Computed properties of V14PdIr (Pm-3m)

This crystal was modelled from V7Rh (Im-3m; itself a constructed crystal) by replacing Rh by Ir, then replacing 50% of the Ir by Pd in an ordered pattern.

Method
Structure relaxed by r2SCAN in our DFT code. Relaxed separately: the hybrid HSE06 (our DFT code) and PBEsol (our DFT code).

Computing times, on virtual CPUs of a shared AMD EPYC server
Method | k-points | One run
r2SCAN (our DFT code) | 6×6×6 | 55 s on 1 CPU
r2SCAN (VASP) | 6×6×6 | not given
PBEsol (our DFT code) | 6×6×6 | 30 s on 1 CPU
rSCAN (VASP) | 6×6×6 | not given
mBEEF (VASP) | 6×6×6 | not given
HISS (our DFT code) | 6×6×6 | 45 s on 12 CPUs
HSE06 (our DFT code) | 6×6×6 | 47 s on 12 CPUs
One run is the wall time to compute the 16-atom cell from scratch, at fixed geometry with those k-points, plus any analysis of its bands, orbitals and charges, which differs between methods.

HSE06 tends to make a metal's bands too wide and its moments too large, so a GGA is often nearer to measurement. The density of states is a broadened average over interpolated bands, and can be 20% or more from the value at the Fermi level itself. A review of the runs doubts the density of states, as the average over energy may be far from the value at the Fermi level itself, and can even change the other way.

Properties
Formation energy (eV/atom): r2SCAN gives −0.187, HSE06 gives −0.218, PBEsol gives −0.176
Volume per atom (Å³): r2SCAN gives 13.29, HSE06 gives 13.07, PBEsol gives 13.01
Bulk modulus (GPa): PBEsol gives 218
Density of states within 0.4 eV of E_F (states/eV per atom): r2SCAN gives 1.15, HSE06 gives 0.85, PBEsol gives 1.17
Shear modulus (GPa): PBEsol gives 56
Debye temperature from elasticity (K): PBEsol gives 376

It has no band gap in r2SCAN, and the states at the Fermi level are mainly V d. It has none in HISS or HSE06 either.

Stability
At 0 K, PBEsol finds no imaginary vibration at the zone centre, though HSE06 finds it unstable against strain. Its r2SCAN energy of mixing from V7Ir and V7Pd in the Im-3m structure is −4 meV/atom.

Structure
{"space_group": "Pm-3m (No. 221)", "abc_angstrom": [5.968, 5.968, 5.968], "angles": [90, 90, 90], "sites": [["V", "3d", 0, 0, 0.5], ["V", "3c", 0, 0.5, 0.5], ["V", "8g", 0.2528, 0.2528, 0.2528], ["Pd", "1a", 0, 0, 0], ["Ir", "1b", 0.5, 0.5, 0.5]]}